Relaxed point defects in Ba3GeO5 (I4/mcm)

Each is one defect in a periodic cell, named by the atoms that it adds and removes. Nearby atoms may have rearranged, and its site needn't be the most stable one. Unless it was free, the lattice is the bulk crystal's, which may come from another functional.

One O vacancy (Ba24Ge8O39), relaxed in HSE06:
71
Lattice="-7.3208 -7.3208 0 0 -14.6416 0 0 0 11.6246" pbc="T T T"
Ba -2.309 -15.969 0.006
Ba -4.988 -13.29 0.006
Ba -1.314 -12.295 0.009
Ba -2.315 -8.675 0.013
Ba -5.015 -5.975 0.013
Ba -1.334 -4.994 0.009
Ba -5.988 -16.969 0.089
O -3.668 -10.987 0.056
O -0.006 -0.008 0.056
O -2.717 -13.698 1.746
O -6.387 -19.313 1.81
O -6.357 -11.977 1.823
O -1.011 -10.047 1.81
O -4.627 -8.287 1.759
O -0.996 -2.696 1.823
O -2.666 -6.326 1.908
O -4.691 -15.672 1.998
Ba -0.006 -14.519 2.822
Ba -3.538 -10.987 2.822
Ge -3.637 -14.618 2.93
Ge -7.301 -10.961 2.904
Ge -3.692 -7.353 2.91
Ba -0.069 -7.241 2.911
Ba -3.581 -3.729 2.911
Ge -7.198 -18.18 3.002
O -2.58 -15.524 3.999
O -4.543 -13.562 3.999
O -0.982 -11.963 3.978
O -6.32 -9.98 3.975
O -2.748 -8.368 3.986
O -4.708 -6.408 3.986
O -0.96 -4.62 3.993
O -3.741 -18.28 5.524
O -7.299 -14.722 5.524
Ba -5.993 -19.687 5.832
Ba -4.997 -15.978 5.794
Ba -2.3 -13.282 5.82
Ba -5.967 -12.328 5.798
Ba -1.385 -9.654 5.832
Ba -5.017 -8.678 5.823
Ba -2.318 -5.978 5.8
Ba -1.347 -2.306 5.798
O -3.672 -10.978 6.015
O -7.318 -7.333 6.015
O -6.322 -17.303 7.616
O -2.776 -15.716 7.634
O -4.735 -13.757 7.634
O -6.373 -10.033 7.623
O -2.61 -8.231 7.638
O -4.571 -6.27 7.638
O -1.015 -4.675 7.64
O -0.961 -11.943 7.65
Ge -7.297 -18.278 8.715
Ge -3.702 -14.683 8.715
Ba -0.012 -14.648 8.683
Ba -3.666 -10.993 8.683
Ge -3.635 -7.295 8.718
Ge -0.024 -3.685 8.708
Ba -3.679 -18.295 8.855
Ba -7.314 -14.66 8.855
O -2.684 -13.666 9.724
O -4.654 -8.315 9.722
O -6.311 -19.259 9.789
O -6.352 -11.976 9.788
O -0.957 -9.972 9.789
O -0.995 -2.692 9.788
O -4.649 -15.63 9.857
O -2.687 -6.347 9.852
O -7.317 -14.634 11.537
O -3.653 -3.657 11.537
Ba -5.978 -9.638 11.606

One interstitial Au atom (AuBa24Ge8O40, charge +3), loosely relaxed in r2SCAN:
73
Lattice="-7.3184 -7.3184 0 7.3184 -7.3184 0 0 0 11.6368" pbc="T T T"
Ba 1.376 -9.674 0.095
Ba -1.398 -5.013 0.124
O -3.637 -3.702 0.122
O -0.45 -7.639 0.771
O -4.778 -8.126 1.564
O -0.922 -2.651 1.72
O 0.932 -11.98 1.759
O -1.139 -10.163 1.826
O 4.75 -6.222 1.763
O 2.771 -8.201 1.862
O 1.156 -4.541 1.864
Au -1.671 -8.28 2.201
O -2.567 -6.439 2.327
Ba 7.264 -7.297 2.77
Ge 0.029 -11.043 2.941
Ba 3.731 -10.809 2.921
Ge -4.021 -7.38 2.936
Ge 3.872 -7.259 2.891
Ge 0.107 -3.502 2.883
Ba 3.635 -3.795 3.008
Ba 0.648 -6.878 3.22
O -2.962 -8.598 3.802
O 0.974 -9.882 3.86
O 4.859 -8.302 3.918
O 1.072 -2.455 3.94
O -0.829 -4.527 3.988
O -0.936 -11.992 4.069
O -4.915 -6.467 4.089
O 2.975 -6.257 4.073
Ba -2.344 -5.954 5.62
O -3.63 -3.644 5.6
O -3.643 -10.966 5.777
Ba -1.313 -9.64 5.805
Ba 2.441 -8.662 5.78
O 0.035 -7.274 5.753
Ba 1.293 -12.259 5.863
Ba 5.042 -6.035 5.914
Ba 1.355 -4.875 5.898
Ba -1.275 -2.336 5.856
Ba -5.031 -8.617 5.987
O 0.007 -0.007 6.137
O 1.087 -9.968 7.538
O -4.408 -6.134 7.47
O 2.642 -6.332 7.628
O -1.088 -4.669 7.557
O -1.065 -11.774 7.686
O 4.502 -8.45 7.679
O -2.623 -8.335 7.709
O 1.07 -2.903 7.785
Ba 0 -7.322 8.487
Ba 3.645 -3.799 8.548
Ge -3.628 -7.192 8.634
Ge 0.105 -10.894 8.688
Ge 3.571 -7.369 8.733
Ba -3.619 -3.679 8.674
Ba 7.249 -7.323 8.769
Ge -0.101 -3.82 8.765
O -4.797 -8.116 9.617
O 1.052 -12 9.695
O 4.644 -6.382 9.748
O -2.646 -6.315 9.84
O -1.043 -2.743 9.812
O -0.664 -9.805 9.854
O 2.516 -8.217 9.889
O 0.678 -4.958 9.896
Ba -2.576 -8.82 11.067
O 3.602 -3.711 11.286
Ba -1.276 -12.307 11.499
Ba -5.014 -5.978 11.523
Ba 1.23 -2.336 11.479
Ba 4.959 -8.635 11.576
O 7.268 -7.309 11.601
Ba 2.403 -5.923 11.584

One interstitial Au atom (AuBa24Ge8O40, charge +1), loosely relaxed in r2SCAN:
73
Lattice="-7.3184 -7.3184 0 7.3184 -7.3184 0 0 0 11.6368" pbc="T T T"
O 3.653 -10.957 0.122
O -3.667 -10.944 0.303
O -0.644 -10.147 1.66
O 0.987 -12.26 1.776
O 2.622 -8.224 1.762
O 4.753 -6.405 1.839
O -2.749 -6.314 1.774
O 0.905 -4.61 1.811
O -0.96 -2.518 1.777
O -4.931 -8.098 1.855
Ba -3.626 -3.634 2.808
Ge 0.205 -11.18 2.915
Au -1.831 -9.143 2.88
Ge 3.699 -7.375 2.88
Ge -3.888 -7.103 2.864
Ba 0.287 -7.005 2.894
Ba 3.335 -3.924 2.886
Ge -0.073 -3.563 2.889
Ba 7.254 -7.32 2.977
O 1.247 -10.185 3.922
O -1.117 -4.549 3.924
O -0.952 -11.952 3.998
O 4.576 -8.423 3.998
O 2.724 -6.321 3.953
O -4.663 -6.047 4.03
O 0.997 -2.713 4.012
O -3.022 -8.145 4.099
O -0.022 -7.323 5.472
O 7.287 -7.308 5.667
Ba -5.045 -8.611 5.839
Ba 2.33 -8.65 5.801
Ba -2.361 -5.959 5.796
Ba 4.971 -5.984 5.786
Ba 1.296 -4.964 5.846
Ba -1.349 -2.344 5.85
Ba 1.319 -12.256 5.909
Ba -1.32 -9.666 5.897
O 3.633 -3.644 5.967
O 3.667 -10.946 6.135
O -0.958 -12.007 7.629
O 0.823 -9.828 7.634
O -2.564 -8.192 7.591
O 4.752 -8.147 7.634
O 2.536 -6.41 7.589
O -0.843 -4.792 7.622
O 0.886 -2.582 7.644
O -4.765 -6.431 7.659
Ge -0.043 -10.94 8.717
Ge -3.645 -7.323 8.693
Ba -0.01 -7.295 8.742
Ge 3.632 -7.269 8.688
Ba 7.288 -7.297 8.67
Ge -0.006 -3.674 8.72
Ba 3.639 -3.645 8.668
Ba 3.652 -10.96 8.751
O 1.071 -11.829 9.761
O -1.13 -10.066 9.807
O -4.504 -8.438 9.778
O 2.736 -8.35 9.77
O -2.727 -6.257 9.778
O 4.473 -6.15 9.78
O 1.091 -4.534 9.817
O -1.133 -2.805 9.775
O 7.28 -7.324 11.28
Ba -2.366 -8.605 11.5
O -0.01 -7.293 11.451
Ba -5.012 -6.009 11.499
Ba -1.325 -12.305 11.609
Ba 1.357 -9.644 11.566
Ba 4.971 -8.603 11.554
Ba 2.334 -5.982 11.56
Ba -1.35 -4.954 11.618
Ba 1.297 -2.295 11.599

One interstitial Au atom (AuBa24Ge8O40, charge -1), loosely relaxed in r2SCAN:
73
Lattice="-7.3184 -7.3184 0 7.3184 -7.3184 0 0 0 11.6368" pbc="T T T"
Ba -4.923 -5.952 0.036
Ba 1.399 -2.297 0.045
O -0.013 -14.616 0.106
Ba -1.29 -12.249 0.125
Ba 1.346 -9.668 0.089
Ba 5.001 -8.656 0.125
Ba -2.274 -8.6 0.059
Ba 2.397 -5.994 0.117
Ba -1.141 -4.927 0.334
O 0.125 -7.331 0.398
O 2.811 -8.408 1.819
O -2.769 -6.332 1.768
O 1.101 -11.944 1.929
O -0.949 -10.05 1.855
O 4.648 -6.284 1.938
O 1.202 -4.454 1.873
O -0.951 -2.63 1.922
O -4.656 -8.413 2.033
Ba -3.563 -10.985 2.945
Ba 0.029 -14.605 2.951
Ge 0.064 -10.971 2.997
Ba 0.042 -7.412 3.013
Ge 3.674 -7.365 2.964
Ge -3.61 -7.32 2.968
Ge 0.037 -3.679 2.965
Ba -3.649 -3.693 3.065
O -0.956 -4.866 3.824
O 1.008 -9.898 4.044
O -2.499 -8.266 3.987
O 2.57 -6.452 4.006
O -0.949 -11.93 4.071
O 4.646 -8.342 4.064
O -4.55 -6.318 4.088
O 0.857 -2.759 4.195
O 7.18 -7.29 5.454
Ba -4.942 -8.756 5.623
O 3.716 -3.73 5.59
O -3.552 -3.589 5.657
Ba 4.999 -6.017 5.819
Ba -1.309 -9.69 5.908
Ba 2.425 -8.695 5.853
Ba -2.257 -5.993 5.903
Ba 1.351 -5 5.852
Ba -1.24 -2.273 5.915
Ba 1.396 -12.499 6.063
O 0.064 -7.386 6.062
O -3.007 -8.396 7.529
O -5.726 -7.421 7.537
O -0.924 -4.536 7.62
O -1.047 -11.915 7.709
O 1.121 -10.094 7.721
O 2.724 -6.246 7.701
O 1.314 -2.966 7.748
O 4.698 -8.224 7.763
O -3.973 -5.655 7.882
Ge -4.191 -7.368 8.41
Ba 0.317 -7.452 8.684
Ge 0.025 -10.997 8.793
Ba -3.607 -10.91 8.806
Ba 3.801 -10.7 8.837
Ge 3.685 -7.213 8.819
Ge 0.122 -3.735 8.809
Ba 7.062 -7.332 9.078
Au -2.222 -6.201 9.607
O -0.88 -9.852 9.811
O -0.828 -2.624 9.844
O 0.867 -12.043 9.941
O 2.683 -8.235 9.881
O -4.583 -8.104 10.003
O 4.621 -6.237 9.955
O 0.959 -4.774 9.982
O -3.594 -10.928 11.557
O -3.583 -3.633 11.555

One interstitial Au atom (AuBa24Ge8O40, charge -3), relaxed in r2SCAN:
73
Lattice="-7.3184 -7.3184 0 7.3184 -7.3184 0 0 0 11.6368" pbc="T T T"
O 3.603 -10.816 0.092
Ba 1.219 -9.618 0.147
Ba -1.383 -4.977 0.096
O -1.393 -10.65 1.429
O -3.086 -6.018 1.619
O 0.95 -11.883 1.847
O -4.766 -8.215 1.756
O 2.666 -8.085 1.829
O 4.959 -6.499 1.791
O 0.982 -4.436 1.761
O -0.883 -2.365 1.813
Ba 3.645 -3.683 2.746
Ge -3.491 -7.413 2.828
Ba -3.749 -3.756 2.833
Ge -0.068 -10.781 2.949
Au -1.395 -8.688 2.885
Ge 3.854 -7.304 2.9
Ge -0.013 -3.455 2.888
Ba -7.135 -7.145 2.965
Ba 0.557 -6.72 3.08
O -1.082 -4.524 3.828
O -4.451 -6.384 4.026
O 3.004 -6.131 3.964
O -0.941 -11.939 4.091
O 1.385 -10.363 4.109
O 4.592 -8.416 4.05
O 0.975 -2.695 4.128
O -3.377 -8.929 4.288
O 7.291 -7.324 5.647
O 0.14 -7.19 5.631
Ba 2.359 -8.705 5.742
Ba -2.301 -6.049 5.681
Ba 1.374 -12.306 5.776
Ba -1.403 -9.713 5.831
Ba 5.025 -6.001 5.844
Ba -1.334 -2.382 5.812
Ba 1.412 -4.871 5.929
Ba -5.042 -8.601 5.957
O -3.562 -3.713 6.109
O 3.677 -3.78 6.306
O 0.916 -9.877 7.582
O -2.519 -8.052 7.609
O 2.506 -6.536 7.584
O -0.881 -4.81 7.592
O -0.805 -12.122 7.692
O 4.747 -8.255 7.672
O -4.784 -6.352 7.724
O 0.779 -2.573 7.71
Ba -7.309 -7.326 8.638
Ge 0.031 -10.927 8.699
Ge 3.589 -7.378 8.691
Ba 0.002 -7.321 8.672
Ge -3.63 -7.241 8.728
Ge -0.084 -3.727 8.745
Ba 3.608 -10.98 8.778
Ba -3.666 -10.96 8.854
O -1.114 -9.998 9.687
O -4.507 -8.407 9.737
O 2.684 -8.422 9.805
O -2.78 -6.158 9.842
O 4.435 -6.248 9.757
O 1.055 -4.612 9.765
O -1.188 -2.891 9.843
O 1.102 -11.715 9.861
O 0.014 -0.045 11.226
Ba -1.285 -12.391 11.446
O -0.014 -7.237 11.363
Ba -2.382 -8.656 11.587
Ba 4.946 -8.618 11.588
Ba 2.322 -5.99 11.566
Ba -5.031 -5.944 11.635
O 3.509 -3.704 11.566
Ba 1.294 -2.295 11.581

One interstitial Au atom (AuBa24Ge8O40, charge -2, atomic moments summing to 0.7 μB), relaxed in r2SCAN:
73
Lattice="-7.3184 -7.3184 0 7.3184 -7.3184 0 0 0 11.6368" pbc="T T T"
Ba -5.008 -5.97 0.004
Ba 1.252 -9.623 0.145
Ba -1.372 -4.978 0.123
O 3.619 -10.868 0.162
O -1.191 -10.608 1.427
O -4.805 -8.228 1.742
O -3.015 -6.15 1.693
O 2.671 -8.089 1.83
O 4.93 -6.454 1.778
O 1.031 -4.408 1.78
O -0.865 -2.372 1.792
O 0.975 -12.046 1.898
Ba 3.663 -3.715 2.723
Ge -0.061 -10.92 2.904
Au -1.405 -8.674 2.9
Ge -3.612 -7.464 2.893
Ge 3.852 -7.291 2.893
Ba -3.737 -3.792 2.856
Ge 0.005 -3.44 2.89
Ba -7.183 -7.217 2.976
Ba 0.564 -6.696 3.048
O -1.073 -4.524 3.804
O 1.281 -10.291 4.014
O 4.625 -8.392 4.03
O 2.996 -6.133 3.971
O -1.011 -11.931 4.075
O -4.498 -6.362 4.055
O -3.5 -8.871 4.189
O 0.942 -2.651 4.152
O 0.136 -7.182 5.614
Ba 2.348 -8.679 5.723
O 7.285 -7.294 5.703
Ba -2.295 -6.026 5.678
Ba 1.35 -12.285 5.779
Ba -1.408 -9.682 5.829
Ba -1.345 -2.37 5.817
Ba 5.003 -6 5.873
Ba 1.404 -4.858 5.931
Ba -5.061 -8.58 6.005
O -3.601 -3.7 6.038
O 3.681 -3.724 6.278
O 0.915 -9.882 7.551
O -2.521 -8.036 7.581
O 2.513 -6.538 7.575
O -0.911 -4.799 7.594
O -0.833 -12.089 7.708
O 4.727 -8.284 7.675
O -4.761 -6.306 7.734
O 0.76 -2.569 7.716
Ba 7.316 -7.318 8.628
Ba 3.619 -10.99 8.743
Ge 0.039 -10.906 8.702
Ge 3.582 -7.391 8.691
Ba 0.001 -7.309 8.686
Ge -3.614 -7.228 8.721
Ge -0.093 -3.731 8.748
Ba -3.642 -10.96 8.849
O -1.085 -9.955 9.692
O -4.49 -8.404 9.719
O 4.443 -6.26 9.747
O 2.68 -8.432 9.81
O 1.062 -4.615 9.756
O 1.108 -11.71 9.861
O -2.743 -6.181 9.855
O -1.195 -2.911 9.861
O 0.015 -0.044 11.222
Ba -1.272 -12.412 11.434
O 0.008 -7.24 11.415
Ba -2.359 -8.63 11.588
Ba 4.949 -8.639 11.596
Ba 2.339 -5.989 11.559
O 3.585 -3.692 11.611
Ba 1.3 -2.301 11.552

One interstitial Au atom (AuBa24Ge8O40, atomic moments summing to 0.8 μB), loosely relaxed in r2SCAN:
73
Lattice="-7.3184 -7.3184 0 7.3184 -7.3184 0 0 0 11.6368" pbc="T T T"
O -3.652 -10.962 0.117
Ba 1.339 -9.613 0.067
Ba -1.353 -4.971 0.092
O 3.636 -10.941 0.2
O -0.809 -10.409 1.521
O -4.87 -8.225 1.802
O 2.685 -8.116 1.808
O 4.878 -6.388 1.804
O -2.877 -6.269 1.829
O 1.036 -4.466 1.787
O -0.9 -2.458 1.805
O 0.974 -12.36 1.883
Au -1.548 -8.786 2.828
Ba 3.554 -3.7 2.829
Ge 0.077 -11.205 2.872
Ge -3.853 -7.296 2.925
Ge 3.81 -7.276 2.894
Ba 0.492 -6.807 2.944
Ba -3.661 -3.713 2.87
Ge 0.021 -3.493 2.897
Ba 0.004 -0.026 2.999
O 1.174 -10.19 3.831
O -1.031 -4.544 3.87
O 4.623 -8.365 4.021
O 2.899 -6.16 3.966
O -1.042 -11.909 4.054
O -4.65 -6.193 4.067
O 1.03 -2.666 4.089
O -3.297 -8.486 4.206
O 0.061 -7.272 5.522
Ba 2.333 -8.663 5.724
O 7.281 -7.295 5.723
Ba -2.324 -6.017 5.711
Ba 1.315 -12.261 5.849
Ba -1.344 -2.366 5.837
Ba -1.353 -9.657 5.852
Ba 4.978 -5.995 5.866
Ba 1.351 -4.912 5.897
Ba -5.071 -8.592 6.007
O -3.643 -3.664 6.005
O 3.655 -3.662 6.147
O 0.9 -9.865 7.581
O -2.518 -8.09 7.591
O 2.523 -6.506 7.571
O -0.907 -4.801 7.604
O -0.885 -12.036 7.684
O 4.724 -8.262 7.652
O -4.733 -6.321 7.706
O 0.79 -2.578 7.71
Ba 7.283 -7.295 8.646
Ba 3.636 -10.981 8.722
Ge 0.025 -10.914 8.718
Ge 3.607 -7.357 8.685
Ba 0.012 -7.303 8.722
Ge -3.608 -7.25 8.71
Ge -0.075 -3.724 8.746
Ba -3.64 -10.966 8.772
O -1.076 -9.98 9.746
O -4.49 -8.409 9.728
O 4.483 -6.222 9.732
O 1.105 -11.762 9.836
O 2.716 -8.4 9.807
O -2.715 -6.22 9.848
O 1.069 -4.603 9.777
O -1.182 -2.899 9.852
O -0.009 -0.04 11.249
Ba -1.281 -12.368 11.506
Ba -2.345 -8.617 11.531
O 0.025 -7.254 11.473
Ba 1.3 -2.312 11.541
Ba 4.968 -8.63 11.595
Ba -4.99 -6.011 11.578
Ba 2.374 -5.962 11.561

One interstitial Au atom (AuBa24Ge8O40, charge +2, atomic moments summing to 0.9 μB), loosely relaxed in r2SCAN:
73
Lattice="-7.3184 -7.3184 0 7.3184 -7.3184 0 0 0 11.6368" pbc="T T T"
Ba 1.339 -9.643 0.104
Ba -1.414 -5.032 0.147
O -0.356 -7.559 0.771
O -4.731 -8.272 1.624
O 4.763 -6.218 1.742
O -0.973 -2.706 1.739
O 1.006 -11.966 1.772
O -1.2 -10.298 1.777
O 2.804 -8.201 1.88
O 1.189 -4.507 1.868
O -2.957 -6.093 2.133
Au -1.592 -8.207 2.263
Ba 7.277 -7.326 2.78
Ge 0 -11.064 2.91
Ba 3.658 -10.837 2.88
Ge -4.016 -7.302 2.901
Ge 3.905 -7.239 2.896
Ge 0.086 -3.533 2.894
Ba 3.648 -3.699 3.006
Ba 0.701 -6.89 3.225
O 0.92 -9.873 3.837
O -2.922 -8.39 3.894
O 4.882 -8.27 3.945
O -0.786 -4.62 3.99
O 0.991 -2.464 3.979
O -0.905 -12.036 4.074
O -5.046 -6.56 4.092
O 3.015 -6.218 4.067
O -3.651 -3.672 5.516
Ba -2.345 -5.965 5.618
O -3.639 -10.939 5.735
Ba -1.295 -9.634 5.762
Ba 2.437 -8.689 5.771
O 0.071 -7.276 5.797
Ba 1.294 -12.286 5.866
Ba 5.046 -6.021 5.924
Ba 1.369 -4.872 5.906
Ba -1.291 -2.361 5.858
Ba -5.029 -8.612 5.956
O -0.024 -0.033 6.181
O -4.412 -6.162 7.506
O 1.11 -9.977 7.56
O 2.684 -6.3 7.629
O -1.094 -4.668 7.565
O -1.068 -11.747 7.664
O 4.444 -8.502 7.672
O -2.609 -8.344 7.675
O 1.078 -2.909 7.78
Ba 0.001 -7.324 8.514
Ba 3.673 -3.734 8.547
Ge -3.601 -7.23 8.646
Ge 0.101 -10.897 8.692
Ge 3.574 -7.374 8.731
Ba -3.636 -3.694 8.75
Ge -0.096 -3.817 8.765
Ba -0.029 -0.045 8.781
O -4.75 -8.172 9.635
O 1.021 -12.028 9.699
O 4.701 -6.444 9.737
O -2.607 -6.36 9.843
O -1.017 -2.714 9.802
O -0.69 -9.813 9.85
O 2.482 -8.169 9.892
O 0.677 -4.954 9.899
Ba -2.547 -8.818 11.198
O 3.608 -3.736 11.241
Ba -1.264 -12.325 11.484
Ba 1.242 -2.359 11.502
O 3.65 -10.965 11.551
Ba 4.966 -8.634 11.58
Ba -4.986 -6.002 11.559
Ba 2.399 -5.931 11.595
O -0.015 -0.015 11.631

One interstitial Na atom (Ba24Ge8NaO40, charge +1), loosely relaxed in r2SCAN:
73
Lattice="-7.3184 -7.3184 0 7.3184 -7.3184 0 0 0 11.6368" pbc="T T T"
Ba 1.291 -9.605 0.103
O -7.284 -7.33 0.115
Ba -1.344 -5.065 0.12
O -0.173 -7.432 0.639
O -1.325 -10.408 1.712
O -4.489 -8.439 1.691
O 4.695 -6.231 1.74
O 1.07 -11.866 1.818
O -1.019 -2.728 1.763
O 2.804 -8.286 1.905
O 1.172 -4.489 1.872
O -2.867 -6.183 2.012
Na -1.485 -8.362 2.269
Ba 3.675 -10.924 2.815
Ba 7.293 -7.299 2.827
Ge -0.098 -11.029 2.855
Ge -3.847 -7.34 2.932
Ge 3.849 -7.254 2.902
Ge 0.061 -3.539 2.907
Ba 3.63 -3.688 2.981
Ba 0.551 -6.911 3.124
O 0.632 -9.681 3.756
O -2.791 -8.28 4.036
O 4.878 -8.206 3.977
O -4.992 -6.54 3.997
O 2.887 -6.26 4.038
O -0.808 -4.628 4.007
O 0.948 -2.448 3.984
O -0.865 -12.077 4.064
O 3.608 -10.986 5.435
O -3.645 -10.958 5.705
Ba 2.373 -8.689 5.733
Ba -2.348 -5.961 5.691
Ba 1.294 -12.307 5.827
Ba -1.312 -9.632 5.796
Ba -1.315 -2.343 5.847
Ba -5.002 -8.615 5.912
O 0.05 -7.259 5.882
Ba 5.02 -6.016 5.901
Ba 1.358 -4.894 5.894
O -0.019 -0.027 6.174
O 1.129 -10.039 7.562
O 4.4 -8.523 7.622
O 2.714 -6.269 7.636
O -4.462 -6.174 7.558
O -1.124 -4.59 7.591
O -1.068 -11.797 7.672
O -2.664 -8.352 7.678
O 1.098 -2.874 7.728
Ba -0.006 -7.316 8.571
Ba 3.671 -3.698 8.573
Ge 0.091 -10.926 8.697
Ge 3.584 -7.385 8.71
Ge -3.623 -7.247 8.684
Ge -0.07 -3.747 8.749
Ba -3.659 -3.687 8.779
Ba 0.009 -0.02 8.776
O 0.994 -12.041 9.743
O -4.745 -8.162 9.723
O 4.741 -6.51 9.733
O -0.734 -9.819 9.811
O -2.585 -6.377 9.839
O -0.948 -2.612 9.789
O 2.483 -8.18 9.861
O 0.72 -4.894 9.857
O 3.609 -3.72 11.211
Ba -2.471 -8.764 11.333
Ba -1.294 -12.337 11.485
O 3.66 -10.959 11.498
Ba 4.975 -8.646 11.602
Ba -4.963 -5.982 11.634
Ba 2.366 -5.967 11.596
Ba 1.285 -2.356 11.555

One interstitial Na atom (Ba24Ge8NaO40, charge -1), loosely relaxed in r2SCAN:
73
Lattice="-7.3184 -7.3184 0 7.3184 -7.3184 0 0 0 11.6368" pbc="T T T"
Ba 5.036 -8.607 0.013
Ba -4.927 -5.989 0.005
Ba -1.306 -5.022 0.009
Ba -1.372 -12.268 0.117
Ba 1.431 -2.234 0.148
O -3.595 -3.654 0.184
O -3.579 -10.764 0.61
O -2.126 -6.97 1.435
O 0.942 -11.993 1.813
O -0.718 -9.767 1.757
O 2.551 -8.301 1.773
O -0.862 -2.596 1.764
O -4.764 -7.932 1.918
O 4.584 -6.398 1.875
O 0.867 -4.827 1.883
Na -2.787 -9.064 2.148
Ge 0.03 -10.912 2.882
Ba 3.565 -10.839 2.862
Ge 3.585 -7.428 2.914
Ge -3.675 -6.707 2.887
Ge -0.061 -3.684 2.899
Ba -0.063 -7.317 2.959
Ba -7.17 -7.246 2.972
Ba 3.418 -4.097 3.088
O -1.148 -11.8 3.878
O 4.525 -8.465 3.993
O -2.727 -7.998 4.036
O -1.177 -4.51 3.99
O 1.059 -2.837 3.979
O 1.049 -10.048 4.057
O 2.64 -6.43 4.054
O -4.994 -6.418 4.285
Ba -1.392 -9.584 5.706
Ba -5.002 -8.584 5.668
O 7.196 -7.365 5.667
O -0.036 -7.257 5.729
Ba 5.004 -6.05 5.776
Ba -2.443 -5.941 5.791
Ba -1.319 -2.341 5.843
Ba 1.265 -12.236 5.873
Ba 2.317 -8.631 5.884
Ba 1.247 -4.969 5.858
O 3.651 -3.71 5.925
O 3.617 -10.918 6.137
O -4.772 -6.489 7.531
O -0.933 -12.117 7.602
O 0.702 -9.798 7.629
O 4.806 -8.086 7.629
O 0.964 -2.569 7.604
O -2.611 -8.335 7.72
O 2.562 -6.396 7.679
O -0.834 -4.694 7.711
Ba -0.028 -7.254 8.531
Ba -3.66 -10.969 8.577
Ge -0.006 -11.046 8.672
Ba -7.274 -7.327 8.736
Ge -3.725 -7.319 8.667
Ge 3.696 -7.269 8.741
Ba -3.559 -3.652 8.764
Ge 0.078 -3.576 8.766
O 1.231 -11.882 9.631
O -2.78 -6.203 9.684
O 2.93 -8.474 9.784
O -4.638 -8.331 9.807
O -1.039 -2.651 9.78
O -1.112 -10.369 9.858
O 4.475 -6.126 9.86
O 1.206 -4.372 9.879
O 0.188 -7.327 11.074
Ba -2.199 -8.556 11.185
O -0.017 -14.557 11.441
Ba 1.344 -9.676 11.51
Ba 2.306 -6.006 11.594

One interstitial Na atom (Ba24Ge8NaO40, atomic moments summing to 0.7 μB), loosely relaxed in r2SCAN:
73
Lattice="-7.3184 -7.3184 0 7.3184 -7.3184 0 0 0 11.6368" pbc="T T T"
Ba 5.008 -8.617 0.01
Ba -1.368 -12.259 0.109
Ba 1.414 -2.262 0.129
O -3.611 -3.682 0.189
O -3.567 -10.783 0.602
O -2.263 -6.864 1.544
O -0.677 -9.721 1.73
O 0.929 -11.995 1.817
O 2.557 -8.312 1.764
O -0.865 -2.583 1.763
O 4.624 -6.43 1.899
O 0.855 -4.814 1.883
O -4.771 -8.021 1.969
Na -2.748 -9.21 2.15
Ba 0.068 -14.558 2.89
Ge 0.028 -10.888 2.87
Ba 3.544 -10.917 2.908
Ge 3.593 -7.458 2.914
Ge -3.634 -6.89 2.863
Ge -0.094 -3.69 2.902
Ba -0.002 -7.305 2.964
Ba 3.359 -4.128 3.104
O -1.197 -11.739 3.836
O 4.519 -8.506 3.992
O -2.725 -8.043 4.022
O 2.631 -6.463 4.047
O -1.234 -4.548 3.95
O 1.005 -2.854 4.016
O 1.047 -10.047 4.061
O -4.737 -6.198 4.204
O 7.257 -7.306 5.537
Ba -5.008 -8.562 5.642
Ba -1.38 -9.596 5.743
O -0.023 -7.27 5.715
Ba 5.013 -6.03 5.763
Ba -1.31 -2.325 5.834
Ba 1.272 -12.224 5.869
Ba 2.333 -8.637 5.896
Ba -2.407 -5.948 5.859
Ba 1.253 -4.971 5.878
O 3.631 -3.682 5.891
O 3.643 -10.922 6.149
O -4.792 -6.485 7.54
O -0.938 -12.117 7.598
O 0.74 -9.839 7.637
O 4.845 -8.075 7.638
O 0.947 -2.53 7.598
O -2.605 -8.3 7.707
O 2.606 -6.372 7.651
O -0.822 -4.698 7.711
Ba -3.666 -10.957 8.57
Ba 0.024 -7.265 8.552
Ge -0.026 -11.048 8.684
Ge -3.73 -7.317 8.67
Ge 3.719 -7.249 8.73
Ba -7.282 -7.315 8.763
Ba -3.587 -3.639 8.768
Ge 0.08 -3.566 8.754
O 1.166 -11.9 9.685
O -2.801 -6.197 9.701
O -1.139 -10.309 9.835
O 2.875 -8.425 9.753
O -4.621 -8.348 9.814
O -1.034 -2.675 9.804
O 4.501 -6.131 9.87
O 1.215 -4.381 9.854
Ba -2.198 -8.527 11.217
O 0.123 -7.293 11.153
O -0.02 -14.58 11.473
Ba 1.361 -9.676 11.513
Ba -4.961 -6.005 11.632
Ba 2.307 -6.002 11.601
Ba -1.297 -4.974 11.611
